Relaxed point defects in GeSi13C14 (Pmm2)

Each is one defect in a periodic cell, named by the atoms that it adds and removes. Nearby atoms may have rearranged, and its site needn't be the most stable one. Unless it was free, the lattice is the bulk crystal's, which may come from another functional.

One C vacancy (C83Ge6Si78), relaxed in r2SCAN+rVV10:
167
Lattice="0 0 8.7325 9.2639 0 0 0 21.6196 0" pbc="T T T"
Ge 6.177 0.001 0.005
Si 3.084 3.114 -0.001
Si 6.176 3.135 0.007
Si 6.176 6.201 0
Si -0.001 9.27 0.001
Si 3.088 9.27 0.001
Si 6.176 9.272 0.001
Si 6.176 12.349 0.001
Si 0 12.35 0.001
Si 3.088 12.351 0.001
Si 6.176 15.42 0
Si 0.005 18.507 0
Si 3.085 18.507 0
Si 6.177 18.486 0.007
C 1.544 3.011 1.1
C 4.627 3.115 1.083
C 7.726 3.116 1.084
C 1.544 6.167 1.088
C 4.631 6.198 1.087
C 7.72 6.198 1.087
C 1.543 9.266 1.091
C 4.631 9.273 1.091
C 7.719 9.273 1.092
C 4.632 12.347 1.091
C 7.72 12.347 1.091
C 1.544 12.354 1.09
C 4.632 15.423 1.086
C 7.721 15.423 1.087
C 1.544 15.454 1.088
C 4.627 18.505 1.084
C 7.726 18.505 1.084
C 1.545 18.61 1.101
C 4.528 0.001 1.172
C 7.829 0.001 1.171
Si 4.615 1.584 2.183
Si 7.74 1.584 2.183
Si 1.544 4.611 2.185
Si 4.631 4.657 2.176
Si 7.72 4.658 2.176
Si 1.544 7.72 2.182
Si 4.632 7.733 2.182
Si 7.719 7.733 2.183
Si 1.544 10.81 2.184
Si 4.632 10.81 2.185
Si 7.719 10.81 2.185
Si 1.544 13.901 2.182
Si 4.633 13.888 2.182
Si 7.72 13.888 2.182
Si 1.544 17.01 2.185
Si 4.632 16.963 2.176
Si 7.721 16.963 2.177
Si 4.615 20.037 2.183
Si 7.74 20.037 2.184
Si 1.545 1.456 2.316
Si 1.545 20.165 2.317
C 6.178 1.612 3.229
C 6.178 20.009 3.229
C 3.118 1.623 3.297
C 9.238 1.623 3.299
C 3.09 4.662 3.265
C 6.175 4.667 3.261
C 9.261 4.662 3.265
C 0 7.734 3.271
C 3.087 7.735 3.271
C 6.175 7.736 3.274
C 0 10.81 3.274
C 3.087 10.81 3.274
C 6.175 10.81 3.277
C 0 13.886 3.27
C 3.088 13.886 3.271
C 6.176 13.885 3.273
C 3.091 16.958 3.265
C 6.176 16.954 3.262
C 9.262 16.959 3.266
C 3.118 19.998 3.297
C 9.237 19.998 3.299
Si 6.175 3.132 4.35
Si 6.175 18.49 4.35
Ge 3.114 0.001 4.414
Ge 6.177 0.001 4.372
Ge 9.24 0.001 4.415
Si 3.097 3.145 4.372
Si 9.256 3.145 4.373
Si 0 6.197 4.362
Si 3.087 6.197 4.362
Si 6.175 6.196 4.364
Si 0 9.271 4.366
Si 3.087 9.271 4.366
Si 6.175 9.271 4.369
Si 0 12.349 4.366
Si 3.088 12.349 4.366
Si 6.176 12.349 4.369
Si 0.001 15.423 4.362
Si 3.088 15.423 4.362
Si 6.176 15.424 4.364
Si 3.098 18.476 4.372
Si 9.256 18.476 4.373
C 1.544 3.139 5.433
C 4.644 3.122 5.448
C 7.709 3.122 5.448
C 1.544 18.482 5.433
C 4.644 18.498 5.449
C 7.709 18.499 5.448
C 1.544 6.199 5.452
C 4.63 6.194 5.455
C 7.721 6.194 5.455
C 1.543 9.274 5.456
C 4.63 9.273 5.458
C 7.721 9.273 5.458
C 1.544 12.347 5.456
C 4.63 12.348 5.457
C 7.721 12.348 5.457
C 1.544 15.422 5.452
C 4.631 15.427 5.455
C 7.722 15.427 5.455
C 1.545 0 5.567
C 4.655 0.001 5.582
C 7.698 0.001 5.582
Si 1.546 1.615 6.524
Si 1.544 4.662 6.548
Si 1.543 7.734 6.548
Si 4.631 7.733 6.549
Si 7.72 7.732 6.549
Si 1.544 13.886 6.548
Si 4.631 13.888 6.55
Si 7.72 13.888 6.549
Si 1.545 16.959 6.548
Si 1.545 20.006 6.524
Si 4.645 1.592 6.556
Si 7.708 1.593 6.555
Si 4.635 4.656 6.552
Si 7.717 4.656 6.552
Si 1.544 10.81 6.551
Si 4.631 10.811 6.552
Si 7.72 10.81 6.552
Si 4.635 16.965 6.552
Si 7.718 16.965 6.552
Si 4.645 20.029 6.556
Si 7.708 20.028 6.556
C 6.177 1.631 7.63
C 3.09 1.652 7.576
C 9.263 1.652 7.576
C 0.004 4.66 7.641
C 3.084 4.66 7.641
C 6.176 4.668 7.643
C 0.001 7.734 7.64
C 3.086 7.734 7.639
C 6.175 7.737 7.639
C 0.001 10.81 7.642
C 3.087 10.811 7.642
C 6.175 10.81 7.642
C 0.001 13.887 7.639
C 3.086 13.887 7.639
C 6.176 13.884 7.639
C 0.005 16.961 7.641
C 3.085 16.962 7.642
C 6.177 16.953 7.643
C -0.001 19.969 7.577
C 3.09 19.968 7.576
C 6.177 19.99 7.631
Ge 0.179 0.001 8.636
Ge 2.907 0 8.638
Si 0.004 3.114 8.732
Si 0 6.193 8.731
Si 3.088 6.193 8.731
Si 0 15.427 8.73
Si 3.088 15.428 8.731

One C vacancy (C83Ge6Si78, charge +2), relaxed in r2SCAN+rVV10:
167
Lattice="0 0 8.7325 9.2639 0 0 0 21.6196 0" pbc="T T T"
Si 3.091 3.124 0
Si 6.176 3.123 -0.001
Si 9.262 3.123 -0.001
Si 3.1 12.369 -0.001
Si 0 18.49 0
Si 3.089 18.49 0.001
Si 6.176 18.49 0.002
Ge 0 21.616 0.015
Ge 3.089 21.616 0.015
Ge 6.176 21.616 0.015
C 1.544 3.125 1.081
C 4.633 3.121 1.084
C 7.72 3.121 1.084
C 1.544 6.21 1.075
C 4.633 6.199 1.088
C 7.719 6.198 1.088
C 4.628 9.275 1.108
C 7.725 9.274 1.103
C 1.544 12.338 1.076
C 4.633 12.349 1.089
C 7.719 12.349 1.089
C 1.544 15.419 1.083
C 4.633 15.423 1.087
C 7.72 15.423 1.087
C 1.544 18.5 1.083
C 4.632 18.501 1.084
C 7.721 18.501 1.084
C 1.544 0.001 1.198
C 4.632 0 1.199
C 7.72 0 1.199
Si 1.545 1.581 2.194
Si 4.634 1.582 2.193
Si 7.72 1.582 2.192
Si 1.544 4.634 2.194
Si 4.635 4.645 2.182
Si 7.717 4.645 2.182
Si 4.642 7.717 2.181
Si 7.711 7.717 2.181
Si 4.641 10.831 2.182
Si 7.711 10.83 2.181
Si 1.544 13.913 2.194
Si 4.635 13.901 2.183
Si 7.717 13.901 2.182
Si 1.545 16.97 2.184
Si 4.633 16.97 2.183
Si 7.719 16.969 2.182
Si 1.545 20.031 2.192
Si 4.633 20.031 2.193
Si 7.72 20.031 2.193
Si 1.544 7.619 2.261
Si 1.545 10.927 2.26
C 0.001 1.627 3.253
C 3.089 1.626 3.253
C 6.177 1.626 3.255
C 0 4.669 3.27
C 3.088 4.669 3.27
C 6.176 4.669 3.272
C 6.177 7.739 3.272
C 9.26 7.749 3.268
C 3.093 7.751 3.268
C 3.093 10.798 3.269
C 6.177 10.811 3.273
C 9.26 10.8 3.268
C 0 13.883 3.271
C 3.088 13.884 3.271
C 6.176 13.884 3.273
C 0.001 16.953 3.268
C 3.088 16.953 3.269
C 6.176 16.953 3.27
C 0.001 19.994 3.253
C 3.089 19.994 3.254
C 6.177 19.994 3.255
Si 0 3.12 4.369
Si 3.089 3.12 4.37
Si 6.176 3.123 4.367
Si 0.002 6.175 4.374
Si 3.086 6.175 4.373
Si 6.176 6.191 4.362
Si 0.002 9.274 4.375
Si 3.088 9.274 4.376
Si 6.176 9.275 4.359
Si 0.002 12.374 4.374
Si 3.086 12.375 4.373
Si 6.176 12.359 4.363
Si 0 15.435 4.367
Si 3.089 15.435 4.368
Si 6.176 15.432 4.366
Si 0 18.491 4.367
Si 3.089 18.491 4.368
Si 6.176 18.49 4.368
Ge 0 21.615 4.381
Ge 3.089 21.615 4.381
Ge 6.176 21.616 4.381
C 1.544 18.501 5.45
C 1.544 3.121 5.451
C 4.632 3.121 5.45
C 7.72 3.121 5.451
C 1.544 6.201 5.457
C 4.63 6.203 5.453
C 7.723 6.202 5.456
C 1.544 9.275 5.458
C 4.632 9.275 5.456
C 7.721 9.275 5.454
C 1.544 12.346 5.457
C 4.63 12.345 5.454
C 7.723 12.345 5.456
C 1.544 15.422 5.454
C 4.632 15.423 5.453
C 7.72 15.422 5.453
C 4.632 18.501 5.451
C 7.72 18.501 5.45
C 1.544 0.001 5.564
C 4.632 0.001 5.565
C 7.72 0.001 5.565
Si 4.633 4.645 6.548
Si 7.72 4.645 6.549
Si 1.544 7.731 6.539
Si 4.644 7.732 6.537
Si 7.708 7.733 6.536
Si 1.545 10.817 6.539
Si 4.644 10.816 6.538
Si 7.708 10.816 6.537
Si 4.633 13.901 6.549
Si 7.72 13.901 6.549
Si 1.544 16.97 6.549
Si 4.633 16.969 6.55
Si 7.72 16.969 6.549
Si 1.545 1.581 6.559
Si 4.633 1.582 6.559
Si 7.72 1.582 6.559
Si 1.544 4.645 6.551
Si 1.544 13.901 6.551
Si 1.545 20.031 6.558
Si 4.633 20.031 6.559
Si 7.72 20.031 6.559
C 0.001 1.627 7.62
C 3.089 1.627 7.621
C 6.177 1.626 7.621
C 0 4.67 7.636
C 3.088 4.671 7.636
C 6.176 4.67 7.634
C 0.011 7.735 7.645
C 3.078 7.733 7.645
C 6.176 7.738 7.639
C 0.011 10.815 7.646
C 3.078 10.817 7.646
C 6.176 10.812 7.64
C 0 13.882 7.637
C 3.088 13.882 7.637
C 6.176 13.882 7.635
C 0 16.953 7.635
C 3.088 16.953 7.636
C 6.176 16.953 7.636
C 0.001 19.994 7.62
C 3.089 19.994 7.621
C 6.177 19.994 7.621
Si 3.1 6.182 8.731
Si 6.176 6.186 8.729
Si 9.252 6.182 8.731
Si 3.195 9.275 8.657
Si 6.176 9.274 8.708
Si 9.16 9.274 8.657
Si 6.176 12.364 8.73
Si 9.252 12.368 8.731
Si 3.091 15.432 8.731
Si 6.176 15.432 8.731
Si 9.262 15.432 8.73

One C vacancy (C83Ge6Si78, charge -1, atomic moments summing to 0.4 μB), loosely relaxed in r2SCAN+rVV10:
167
Lattice="0 0 8.7325 9.2639 0 0 0 21.6196 0" pbc="T T T"
Ge 3.086 0.023 0.023
Ge 6.174 0.022 0.022
Ge 9.263 0.024 0.016
Si 0.001 9.251 0.001
Si 3.091 9.255 0.005
Si 6.176 9.251 0.003
Si 0.001 12.33 0
Si 3.087 12.331 0.001
Si 6.177 12.33 0
Si 0 15.415 0.001
Si 3.087 15.416 0.002
Si 6.177 15.415 0.002
Si 0 18.498 0.001
Si 3.086 18.498 0.002
Si 6.177 18.497 0.002
C 1.556 3.112 1.034
C 7.705 3.108 1.036
C 1.562 6.222 1.028
C 7.711 6.203 1.05
C 4.629 3.121 1.08
C 4.632 6.2 1.083
C 7.725 9.249 1.096
C 1.541 9.253 1.096
C 4.634 9.266 1.095
C 1.543 12.335 1.093
C 4.633 12.339 1.091
C 7.722 12.333 1.093
C 1.543 15.42 1.095
C 4.632 15.419 1.093
C 7.721 15.419 1.094
C 1.542 18.509 1.091
C 4.632 18.503 1.088
C 7.721 18.509 1.091
C 1.536 0.026 1.212
C 4.63 0.008 1.209
C 7.724 0.025 1.212
Si 7.809 4.649 2.136
Si 1.468 4.676 2.103
Si 1.537 1.647 2.191
Si 4.63 1.61 2.195
Si 7.723 1.644 2.193
Si 4.626 4.662 2.175
Si 1.539 7.688 2.182
Si 4.633 7.719 2.186
Si 7.726 7.684 2.185
Si 1.543 10.783 2.183
Si 4.633 10.795 2.185
Si 7.722 10.781 2.183
Si 1.543 13.873 2.184
Si 4.632 13.875 2.184
Si 7.721 13.872 2.184
Si 1.544 16.966 2.185
Si 4.632 16.962 2.184
Si 7.72 16.966 2.185
Si 4.632 20.043 2.194
Si 1.541 20.056 2.194
Si 7.722 20.055 2.194
C 3.083 1.645 3.253
C 6.177 1.645 3.254
C 9.262 1.786 3.266
C 3.068 4.67 3.251
C 6.182 4.67 3.254
C 0 7.592 3.283
C 3.086 7.724 3.269
C 6.179 7.723 3.27
C 0.001 10.761 3.275
C 3.087 10.8 3.271
C 6.178 10.8 3.272
C 0 13.867 3.276
C 3.088 13.876 3.276
C 6.176 13.876 3.276
C 0 16.961 3.277
C 3.088 16.953 3.276
C 6.176 16.953 3.276
C 0 20.034 3.263
C 3.086 19.999 3.255
C 6.177 19.998 3.256
Ge 3.083 0.022 4.37
Ge 6.176 0.022 4.371
Ge 9.263 0.091 4.373
Si 3.075 3.158 4.363
Si 6.177 3.158 4.365
Si 3.08 6.183 4.361
Si 6.182 6.181 4.362
Si 0.001 9.186 4.365
Si 3.087 9.253 4.359
Si 6.178 9.253 4.359
Si 0 12.313 4.366
Si 3.088 12.331 4.366
Si 6.177 12.331 4.366
Si 0 15.414 4.367
Si 3.088 15.416 4.367
Si 6.176 15.415 4.367
Si 0 18.512 4.37
Si 3.087 18.496 4.368
Si 6.176 18.496 4.369
Si 9.24 3.387 4.455
Si 0.002 5.952 4.457
C 4.625 3.129 5.444
C 4.631 6.191 5.445
C 1.545 9.255 5.449
C 4.632 9.267 5.444
C 7.72 9.253 5.45
C 1.558 3.131 5.473
C 7.685 3.13 5.49
C 1.573 6.196 5.485
C 7.695 6.188 5.486
C 1.544 12.335 5.457
C 4.633 12.339 5.458
C 7.721 12.334 5.457
C 1.544 15.419 5.459
C 4.632 15.419 5.459
C 7.72 15.418 5.459
C 1.544 18.507 5.456
C 4.632 18.503 5.457
C 7.72 18.507 5.456
C 1.541 0.018 5.558
C 4.629 0.005 5.552
C 7.718 0.018 5.558
Si 4.628 1.596 6.545
Si 4.63 4.662 6.545
Si 1.554 7.724 6.549
Si 4.634 7.728 6.537
Si 7.714 7.719 6.548
Si 1.543 10.788 6.545
Si 4.632 10.791 6.548
Si 7.722 10.786 6.545
Si 1.543 13.874 6.55
Si 7.721 13.873 6.549
Si 1.548 1.606 6.552
Si 7.709 1.604 6.558
Si 1.565 4.662 6.567
Si 7.694 4.662 6.574
Si 4.632 13.875 6.551
Si 1.544 16.964 6.55
Si 4.632 16.963 6.552
Si 7.72 16.964 6.551
Si 4.631 20.048 6.557
Si 1.541 20.052 6.554
Si 7.722 20.052 6.554
C 3.094 1.627 7.614
C 6.163 1.625 7.614
C 9.262 1.63 7.606
C -0.001 4.67 7.633
C 3.103 4.67 7.642
C 6.156 4.67 7.648
C 0.001 7.737 7.623
C 3.102 7.743 7.631
C 6.169 7.736 7.631
C 0 10.797 7.639
C 3.086 10.798 7.639
C 6.178 10.796 7.64
C 0 13.875 7.642
C 3.087 13.876 7.642
C 6.177 13.876 7.642
C 0 16.954 7.642
C 3.087 16.954 7.642
C 6.177 16.953 7.642
C 0 20.004 7.623
C 3.086 20.005 7.624
C 6.178 20.004 7.624
Si 3.096 3.138 8.725
Si 6.163 3.137 8.727
Si 9.262 3.134 8.719
Si 0 6.207 8.719
Si 3.101 6.205 8.72
Si 6.168 6.199 8.731

One C vacancy (C83Ge6Si78, charge -2), loosely relaxed in r2SCAN+rVV10:
167
Lattice="0 0 8.7325 9.2639 0 0 0 21.6196 0" pbc="T T T"
Ge 3.085 0.016 0.029
Ge 6.173 0.013 0.028
Ge 9.262 0.011 0.022
Si 0.001 9.263 0.005
Si 3.09 9.261 0.009
Si 6.175 9.256 0.007
Si 0.001 12.336 0.005
Si 3.087 12.336 0.005
Si 6.179 12.34 0.005
Si 0.002 15.416 0.003
Si 3.088 15.418 0.002
Si 6.179 15.414 0.002
Si 0 18.491 0.004
Si 3.086 18.489 0.004
Si 6.179 18.491 0.002
C 1.555 3.094 1.025
C 7.71 3.101 1.038
C 1.561 6.233 1.019
C 7.716 6.212 1.046
C 4.629 3.118 1.085
C 4.63 6.199 1.087
C 1.54 9.257 1.098
C 4.634 9.269 1.096
C 7.725 9.254 1.097
C 1.545 12.34 1.094
C 4.634 12.341 1.09
C 7.722 12.336 1.095
C 1.544 15.42 1.092
C 4.634 15.42 1.088
C 7.724 15.421 1.091
C 1.543 18.509 1.089
C 4.634 18.504 1.084
C 7.721 18.507 1.089
C 1.535 0.021 1.218
C 4.629 0.004 1.213
C 7.724 0.021 1.217
Si 1.459 4.674 2.053
Si 7.834 4.656 2.101
Si 1.537 1.638 2.193
Si 4.629 1.603 2.197
Si 7.721 1.636 2.196
Si 4.621 4.661 2.173
Si 1.539 7.696 2.179
Si 4.633 7.725 2.183
Si 7.721 7.695 2.183
Si 1.544 10.791 2.181
Si 4.63 10.801 2.181
Si 7.726 10.789 2.183
Si 1.544 13.877 2.181
Si 4.637 13.88 2.178
Si 7.721 13.877 2.18
Si 1.547 16.963 2.179
Si 4.631 16.96 2.177
Si 7.722 16.963 2.18
Si 1.54 20.046 2.194
Si 4.633 20.034 2.193
Si 7.723 20.045 2.194
C 3.035 4.668 3.246
C 3.082 1.639 3.257
C 6.176 1.638 3.257
C 9.26 1.784 3.271
C 6.215 4.668 3.253
C 9.261 7.593 3.286
C 3.084 7.728 3.27
C 6.178 7.727 3.269
C 0.002 10.766 3.279
C 3.088 10.805 3.271
C 6.178 10.805 3.273
C 0.001 13.868 3.275
C 3.091 13.879 3.274
C 6.178 13.879 3.274
C 0.002 16.962 3.274
C 3.09 16.953 3.272
C 6.176 16.952 3.271
C -0.001 20.031 3.265
C 3.087 19.996 3.255
C 6.177 19.996 3.257
Ge 3.083 0.013 4.376
Ge 6.175 0.013 4.376
Ge 9.262 0.08 4.38
Si 3.068 3.152 4.364
Si 6.179 3.151 4.368
Si 3.072 6.189 4.361
Si 6.183 6.19 4.363
Si -0.001 9.198 4.37
Si 3.086 9.262 4.363
Si 6.177 9.258 4.362
Si 0.001 12.318 4.372
Si 3.088 12.337 4.371
Si 6.178 12.341 4.371
Si 0.001 15.416 4.369
Si 3.089 15.418 4.368
Si 6.177 15.414 4.368
Si 0 18.506 4.373
Si 3.088 18.487 4.37
Si 6.177 18.489 4.37
Si 9.233 3.367 4.481
Si 9.251 5.97 4.476
C 4.624 3.129 5.438
C 4.628 6.188 5.437
C 4.632 9.271 5.444
C 1.56 3.125 5.481
C 7.677 3.124 5.502
C 1.57 6.195 5.486
C 7.685 6.189 5.498
C 1.545 9.26 5.451
C 7.719 9.259 5.45
C 1.546 12.339 5.458
C 4.634 12.341 5.458
C 7.721 12.337 5.459
C 1.545 15.42 5.456
C 4.634 15.42 5.456
C 7.723 15.421 5.455
C 1.545 18.506 5.454
C 4.634 18.505 5.454
C 7.719 18.505 5.455
C 1.543 0.012 5.563
C 4.629 0.002 5.557
C 7.717 0.013 5.563
Si 4.629 1.595 6.543
Si 4.626 4.662 6.539
Si 1.553 7.731 6.547
Si 4.636 7.731 6.529
Si 7.708 7.729 6.549
Si 1.543 10.795 6.544
Si 4.629 10.797 6.545
Si 7.726 10.794 6.545
Si 1.544 13.878 6.546
Si 4.637 13.879 6.545
Si 7.721 13.878 6.544
Si 1.547 16.961 6.544
Si 4.631 16.961 6.545
Si 7.722 16.961 6.545
Si 1.549 1.597 6.557
Si 7.705 1.595 6.564
Si 1.562 4.662 6.569
Si 7.695 4.662 6.579
Si 1.54 20.042 6.555
Si 4.632 20.041 6.557
Si 7.724 20.042 6.554
C 3.097 1.621 7.617
C 6.161 1.62 7.62
C 9.261 1.618 7.608
C 3.104 4.668 7.641
C 9.262 4.668 7.634
C 3.104 7.745 7.63
C 6.165 7.738 7.631
C 9.263 7.745 7.621
C 0.002 10.803 7.643
C 3.087 10.802 7.64
C 6.179 10.801 7.641
C 0.001 13.877 7.64
C 3.09 13.878 7.641
C 6.179 13.878 7.64
C 0.002 16.954 7.64
C 3.089 16.954 7.638
C 6.178 16.952 7.637
C 0 20.001 7.625
C 3.086 20.003 7.625
C 6.179 20.003 7.625
C 6.151 4.668 7.651
Si 3.099 3.134 8.724
Si 6.16 3.136 8.731
Si 9.263 3.13 8.714
Si 0.001 6.211 8.71
Si 3.103 6.209 8.717
Si 6.164 6.203 8.731

One C vacancy (C83Ge6Si78, charge +1, atomic moments summing to 0.5 μB), relaxed in r2SCAN+rVV10:
167
Lattice="0 0 8.7325 9.2639 0 0 0 21.6196 0" pbc="T T T"
Ge 3.086 -0.001 0.022
Ge 6.173 -0.001 0.021
Si 3.088 9.277 0.005
Si 6.173 9.277 0.005
Si 9.263 9.278 0.004
Si 3.086 12.35 0.003
Si 6.174 12.349 0.002
Si 9.263 12.349 0.002
Si 3.087 15.42 0
Si 6.174 15.42 -0.001
Si 3.086 18.486 0.001
Si 6.175 18.486 0.001
Si 9.263 18.485 0
Ge 9.262 21.616 0.019
C 1.543 3.107 1.059
C 4.631 3.119 1.085
C 7.719 3.108 1.059
C 1.542 6.216 1.064
C 4.632 6.203 1.09
C 7.72 6.214 1.064
C 1.54 9.266 1.096
C 4.63 9.273 1.094
C 7.721 9.265 1.095
C 1.541 12.343 1.092
C 4.63 12.346 1.091
C 7.719 12.342 1.092
C 1.542 15.422 1.089
C 4.631 15.422 1.089
C 7.719 15.422 1.088
C 1.541 18.506 1.086
C 4.631 18.504 1.085
C 7.719 18.506 1.085
C 1.537 0.013 1.209
C 4.63 0.004 1.205
C 7.721 0.012 1.208
Si 1.567 4.661 2.077
Si 7.691 4.66 2.075
Si 1.545 1.6 2.195
Si 4.63 1.587 2.195
Si 7.716 1.599 2.195
Si 4.631 4.661 2.16
Si 1.546 7.732 2.186
Si 4.631 7.743 2.186
Si 7.716 7.731 2.186
Si 1.544 10.809 2.187
Si 4.63 10.816 2.187
Si 7.718 10.809 2.186
Si 1.543 13.885 2.184
Si 4.63 13.887 2.185
Si 7.718 13.885 2.183
Si 1.543 16.961 2.182
Si 4.631 16.96 2.182
Si 7.718 16.961 2.182
Si 1.543 20.033 2.194
Si 4.63 20.027 2.193
Si 7.718 20.033 2.192
C 3.086 1.633 3.256
C 6.176 1.632 3.255
C 9.263 1.712 3.259
C 3.051 4.669 3.268
C 6.213 4.669 3.264
C -0.001 7.662 3.278
C 3.086 7.735 3.273
C 6.176 7.736 3.272
C 3.086 10.809 3.276
C 6.175 10.809 3.274
C 9.262 10.786 3.274
C 3.086 13.882 3.274
C 6.175 13.882 3.273
C 9.262 13.876 3.272
C 3.087 16.954 3.271
C 6.175 16.954 3.27
C 9.262 16.959 3.27
C 3.086 19.996 3.256
C 6.175 19.996 3.255
C 9.262 20.016 3.257
Ge 9.262 0.024 4.386
Si 3.086 3.131 4.365
Si 6.176 3.13 4.364
Si 3.086 6.209 4.363
Si 6.177 6.209 4.362
Si 3.088 9.278 4.366
Si 6.173 9.278 4.365
Si 9.263 9.252 4.376
Si 3.087 12.349 4.369
Si 6.174 12.349 4.368
Si 9.263 12.34 4.369
Si 3.087 15.42 4.366
Si 6.174 15.42 4.365
Si 9.263 15.42 4.365
Si 3.087 18.484 4.368
Si 6.174 18.484 4.367
Si 9.263 18.492 4.369
Ge 3.087 21.616 4.378
Ge 6.172 21.615 4.377
Si -0.001 3.176 4.461
Si -0.001 6.161 4.458
C 4.631 3.127 5.442
C 4.632 6.195 5.444
C 1.564 3.13 5.472
C 7.698 3.128 5.472
C 1.565 6.193 5.474
C 7.698 6.194 5.475
C 1.543 9.268 5.455
C 4.63 9.274 5.454
C 7.717 9.268 5.454
C 1.542 12.343 5.457
C 4.631 12.345 5.459
C 7.719 12.343 5.457
C 1.542 15.422 5.454
C 4.631 15.422 5.456
C 7.719 15.422 5.453
C 1.542 18.505 5.452
C 4.631 18.504 5.454
C 7.718 18.505 5.451
C 1.543 0.007 5.564
C 4.63 0.003 5.563
C 7.716 0.007 5.563
Si 4.63 1.586 6.549
Si 4.631 4.663 6.54
Si 4.63 7.741 6.54
Si 1.543 13.886 6.55
Si 7.719 13.886 6.549
Si 1.543 16.96 6.548
Si 4.63 16.96 6.55
Si 7.719 16.96 6.548
Si 1.546 1.578 6.564
Si 7.715 1.577 6.564
Si 1.557 4.663 6.566
Si 7.705 4.662 6.565
Si 1.546 7.75 6.554
Si 7.715 7.75 6.555
Si 1.542 10.813 6.553
Si 4.63 10.812 6.554
Si 7.719 10.813 6.552
Si 4.63 13.886 6.551
Si 1.542 20.029 6.558
Si 4.63 20.031 6.56
Si 7.719 20.029 6.558
C 3.092 1.625 7.619
C 6.17 1.625 7.619
C 9.262 1.623 7.615
C 3.098 4.671 7.642
C 6.164 4.67 7.641
C 9.262 4.67 7.633
C 3.092 7.741 7.636
C 6.17 7.741 7.637
C 9.262 7.743 7.632
C 3.085 10.807 7.643
C 6.176 10.807 7.643
C 9.262 10.807 7.642
C 3.086 13.882 7.64
C 6.175 13.881 7.639
C 9.262 13.881 7.639
C 3.086 16.955 7.638
C 6.175 16.955 7.637
C 9.263 16.954 7.636
C 3.085 20.001 7.624
C 6.176 20.001 7.623
C 9.262 19.999 7.622
Si 0 3.128 8.711
Si 3.101 3.131 8.719
Si 6.16 3.13 8.718
Si 0 6.212 8.71
Si 3.102 6.209 8.718
Si 6.16 6.209 8.718
Si 9.263 15.42 8.731
